Relaxed structures: Pnma Rb2ZnCl4(001) on I-42d CuGaSe2(110)

2 cells of Rb2ZnCl4(001) on 3 of CuGaSe2(110), with [010] along [1-11]; the film is strained by +4.7% and −4.4% in the plane and +0.2% along its normal. The learned potential PET-MAD placed the film on the substrate, for up to three pairs of terminations. DFT then relaxed up to 6 Å on each side of the interface, with the rest of the substrate held and the rest of the film rigid, and the same atoms of each slab alone.

The interface (48 Cl, 36 Cu, 36 Ga, 24 Rb, 72 Se and 12 Zn atoms), relaxed in r2SCAN+rVV10:
228
Lattice="6.7912 0 0 0.2424 19.2926 0 0 0 56" pbc="T T F"
Se 3.39 2.473 7.257
Se 1.207 8.904 7.257
Se 5.816 15.335 7.257
Se 5.645 5.7 7.599
Se 3.462 12.131 7.599
Se 1.279 18.562 7.599
Ga 3.076 0.388 8.178
Cu 5.298 3.41 8.203
Ga 0.893 6.819 8.178
Cu 3.115 9.841 8.203
Ga 5.502 13.249 8.178
Cu 0.932 16.271 8.203
Cu 2.5 3.028 9.399
Cu 0.317 9.459 9.399
Cu 4.925 15.889 9.399
Ga 6.724 0.004 9.597
Se 0.097 2.422 9.612
Se 2.306 5.522 9.608
Ga 4.541 6.434 9.597
Se 4.706 8.853 9.612
Se 6.915 11.953 9.608
Ga 2.358 12.865 9.597
Se 2.523 15.284 9.612
Se 4.732 18.384 9.608
Se 3.437 2.401 11.543
Se 1.254 8.832 11.543
Se 5.863 15.263 11.543
Ga 5.724 3.226 11.567
Se 5.72 5.647 11.587
Cu 1.205 6.423 11.553
Ga 3.541 9.657 11.567
Se 3.537 12.078 11.587
Cu 5.814 12.854 11.553
Ga 1.358 16.087 11.567
Se 1.354 18.509 11.587
Cu 3.631 19.285 11.553
Cu 0 0 13.546
Ga 2.304 3.215 13.546
Se 2.343 5.639 13.531
Cu 4.608 6.431 13.546
Ga 0.121 9.646 13.546
Se 0.16 12.07 13.531
Cu 2.425 12.862 13.546
Ga 4.729 16.077 13.546
Se 4.769 18.501 13.531
Se 6.813 2.399 13.561
Se 4.63 8.83 13.561
Se 2.447 15.261 13.561
Ga 3.396 0 15.524
Se 3.435 2.424 15.539
Cu 5.7 3.215 15.524
Se 5.721 5.615 15.509
Ga 1.213 6.431 15.524
Se 1.252 8.855 15.539
Cu 3.517 9.646 15.524
Se 3.538 12.045 15.509
Ga 5.821 12.862 15.524
Se 5.86 15.286 15.539
Cu 1.334 16.077 15.524
Se 1.355 18.476 15.509
Ga 0 0 17.502
Se 0.039 2.424 17.486
Cu 2.304 3.215 17.502
Se 2.326 5.615 17.517
Ga 4.608 6.431 17.502
Se 4.647 8.855 17.486
Cu 0.121 9.646 17.502
Se 6.934 12.045 17.517
Ga 2.425 12.862 17.502
Se 2.465 15.286 17.486
Cu 4.729 16.077 17.502
Se 4.751 18.476 17.517
Cu 3.396 0 19.48
Se 3.417 2.399 19.464
Ga 5.7 3.215 19.48
Se 5.739 5.639 19.495
Cu 1.213 6.431 19.48
Se 1.234 8.83 19.464
Ga 3.517 9.646 19.48
Se 3.556 12.07 19.495
Cu 5.821 12.862 19.48
Se 5.842 15.261 19.464
Ga 1.334 16.077 19.48
Se 1.373 18.501 19.495
Se 2.343 5.639 21.442
Se 0.16 12.07 21.442
Se 4.769 18.501 21.442
Cu 0 0 21.458
Se 6.813 2.399 21.473
Ga 2.304 3.215 21.458
Cu 4.608 6.431 21.458
Se 4.63 8.83 21.473
Ga 0.121 9.646 21.458
Cu 2.425 12.862 21.458
Se 2.447 15.261 21.473
Ga 4.729 16.077 21.458
Ga 3.396 0 23.435
Cu 5.7 3.215 23.435
Se 5.721 5.615 23.42
Ga 1.213 6.431 23.435
Cu 3.517 9.646 23.435
Se 3.538 12.045 23.42
Ga 5.821 12.862 23.435
Cu 1.334 16.077 23.435
Se 1.355 18.476 23.42
Se 3.435 2.424 23.451
Se 1.252 8.855 23.451
Se 5.86 15.286 23.451
Ga 0.021 0.004 25.422
Se 0.032 2.427 25.392
Cu 2.311 3.197 25.447
Se 2.338 5.61 25.438
Ga 4.617 6.45 25.398
Se 4.634 8.865 25.401
Cu 0.124 9.623 25.436
Se 0.153 12.03 25.427
Ga 2.437 12.85 25.417
Se 2.446 15.281 25.382
Cu 4.702 16.08 25.4
Se 4.765 18.482 25.432
Se 5.843 15.162 27.296
Se 3.427 2.233 27.357
Ga 5.645 3.214 27.369
Se 5.789 5.634 27.354
Se 1.212 8.796 27.412
Ga 3.495 9.617 27.427
Se 3.598 12.048 27.385
Ga 1.274 16.085 27.361
Se 1.376 18.499 27.423
Cu 1.339 6.364 27.517
Cu 5.93 12.738 27.48
Cu 3.744 18.999 27.57
Ga 4.418 16.471 28.657
Ga 2.03 3.506 28.787
Cu 4.218 6.598 28.794
Cu 2 12.995 28.808
Cu 6.647 0.069 29.238
Ga 6.775 9.856 29.217
Se 2.418 15.296 29.322
Se 6.755 2.475 29.37
Se 4.577 8.852 29.436
Se 2.263 5.646 29.59
Se 6.789 12.168 29.605
Se 4.738 18.509 29.667
Cl 1.145 9.146 31.239
Cl 1.309 19.14 31.45
Rb 3.256 16.719 32.403
Rb 3.243 6.97 32.469
Cl 3.442 3.8 32.847
Cl 3.563 13.503 32.8
Cl 4.73 9.815 32.926
Cl 4.563 0.228 32.994
Rb 0.099 2.769 33.02
Cl 6.535 6.34 33.033
Zn 6.589 8.591 33.05
Rb 0.226 12.489 33.033
Cl 6.652 16.091 32.99
Zn 6.724 18.36 33.072
Zn 3.602 4.171 35.04
Cl 0.765 9.272 34.999
Zn 3.701 13.842 35
Cl 0.765 18.947 35.145
Cl 3.621 6.369 35.687
Cl 3.703 16.023 35.663
Rb 3.643 0.244 35.977
Cl 5.384 3.178 35.983
Rb 3.807 9.904 35.953
Cl 1.975 12.812 36.03
Cl 5.476 12.829 35.966
Cl 1.867 3.194 36.086
Rb 0.254 6.158 36.281
Rb 0.345 15.828 36.252
Rb 0.209 1.481 38.21
Rb 0.33 11.127 38.21
Cl 1.939 8.188 38.477
Cl 5.452 8.19 38.467
Cl 2.06 17.834 38.477
Cl 5.573 17.836 38.467
Cl 3.602 1.756 39.315
Cl 0.254 4.654 39.252
Cl 3.723 11.403 39.315
Cl 0.375 14.301 39.252
Rb 3.658 5.257 39.383
Rb 3.779 14.903 39.383
Zn 3.698 9.153 39.483
Zn 3.819 18.799 39.483
Zn 0.247 3.803 41.365
Zn 0.369 13.449 41.365
Cl 0.22 1.556 41.538
Rb 0.29 7.7 41.469
Cl 0.341 11.202 41.538
Rb 0.411 17.347 41.469
Cl 3.694 8.308 41.6
Cl 3.815 17.954 41.6
Cl 2.005 4.768 42.375
Cl 5.287 4.768 42.382
Cl 2.126 14.414 42.375
Cl 5.408 14.414 42.382
Rb 3.616 1.833 42.64
Rb 3.737 11.48 42.64
Rb 3.684 6.756 44.538
Rb 3.806 16.402 44.538
Cl 1.94 0.061 44.927
Cl 5.246 0.063 44.907
Cl 2.061 9.707 44.927
Cl 5.367 9.71 44.907
Rb 0.228 3.037 45.399
Cl 3.61 3.629 45.42
Cl 0.289 6.468 45.441
Rb 0.349 12.684 45.399
Cl 3.732 13.275 45.42
Cl 0.41 16.114 45.441
Zn 0.313 8.69 45.917
Zn 0.434 18.336 45.917
Zn 3.643 4.253 47.618
Zn 3.764 13.899 47.618
Rb 3.606 0.514 47.771
Rb 3.728 10.16 47.771
Cl 3.668 6.514 47.897
Cl 3.789 16.16 47.897
Cl 0.301 9.132 48.13
Cl 0.422 18.778 48.13
Cl 1.875 3.235 48.529
Cl 5.428 3.215 48.469
Cl 1.996 12.881 48.529
Cl 5.549 12.861 48.469
Rb 0.253 5.989 48.709
Rb 0.374 15.636 48.709

The strained slab of Pnma Rb2ZnCl4(001) alone (48 Cl, 24 Rb and 12 Zn atoms), relaxed in r2SCAN+rVV10:
84
Lattice="6.7912 0 0 0.2424 19.2926 0 0 0 30.24" pbc="T T F"
Cl 1.424 9.609 6.593
Cl 1.548 19.257 6.592
Rb 3.296 7.024 7.177
Rb 3.42 16.671 7.177
Cl 3.483 3.861 7.692
Cl 3.604 13.506 7.697
Cl 4.685 0.123 7.768
Cl 4.806 9.769 7.767
Cl 6.75 6.452 7.911
Cl 6.871 16.102 7.909
Rb 0.162 2.725 8.028
Rb 0.277 12.379 8.037
Zn 6.782 8.733 8.068
Zn 6.904 18.382 8.066
Zn 3.594 4.242 9.902
Zn 3.712 13.89 9.908
Cl 0.548 9.357 10.213
Cl 0.671 19.004 10.212
Cl 3.595 6.45 10.462
Cl 3.715 16.098 10.466
Rb 3.663 0.242 10.799
Rb 3.783 9.89 10.803
Cl 1.868 3.221 10.934
Cl 5.355 3.238 10.883
Cl 1.986 12.871 10.94
Cl 5.474 12.889 10.89
Rb 0.237 6.215 11.208
Rb 0.36 15.864 11.209
Rb 0.207 1.51 13.149
Rb 0.328 11.156 13.149
Cl 1.938 8.217 13.416
Cl 5.45 8.219 13.406
Cl 2.059 17.864 13.416
Cl 5.572 17.866 13.406
Cl 0.252 4.684 14.191
Cl 0.373 14.33 14.191
Cl 3.6 1.786 14.254
Rb 3.656 5.287 14.322
Cl 3.721 11.432 14.254
Rb 3.778 14.933 14.322
Zn 3.697 9.182 14.422
Zn 3.818 18.829 14.422
Zn 0.246 3.832 16.304
Zn 0.367 13.478 16.304
Rb 0.288 7.73 16.408
Rb 0.41 17.376 16.408
Cl 0.219 1.585 16.477
Cl 3.693 8.337 16.539
Cl 0.34 11.231 16.477
Cl 3.814 17.983 16.539
Cl 2.003 4.797 17.314
Cl 5.285 4.797 17.321
Cl 2.124 14.444 17.314
Cl 5.407 14.444 17.321
Rb 3.615 1.863 17.579
Rb 3.736 11.509 17.579
Rb 3.683 6.785 19.477
Rb 3.804 16.431 19.477
Cl 5.244 0.093 19.846
Cl 5.365 9.739 19.846
Cl 1.938 0.09 19.866
Cl 2.059 9.736 19.866
Rb 0.226 3.067 20.338
Rb 0.348 12.713 20.338
Cl 3.609 3.658 20.359
Cl 0.287 6.497 20.38
Cl 3.73 13.304 20.359
Cl 0.408 16.143 20.38
Zn 0.311 8.719 20.856
Zn 0.432 18.366 20.856
Zn 3.641 4.282 22.557
Zn 3.762 13.929 22.557
Rb 3.605 0.543 22.71
Rb 3.726 10.189 22.71
Cl 3.667 6.543 22.837
Cl 3.788 16.189 22.837
Cl 0.299 9.161 23.069
Cl 0.42 18.807 23.069
Cl 5.426 3.244 23.408
Cl 5.547 12.891 23.408
Cl 1.873 3.264 23.468
Cl 1.994 12.91 23.468
Rb 0.251 6.019 23.648
Rb 0.372 15.665 23.648
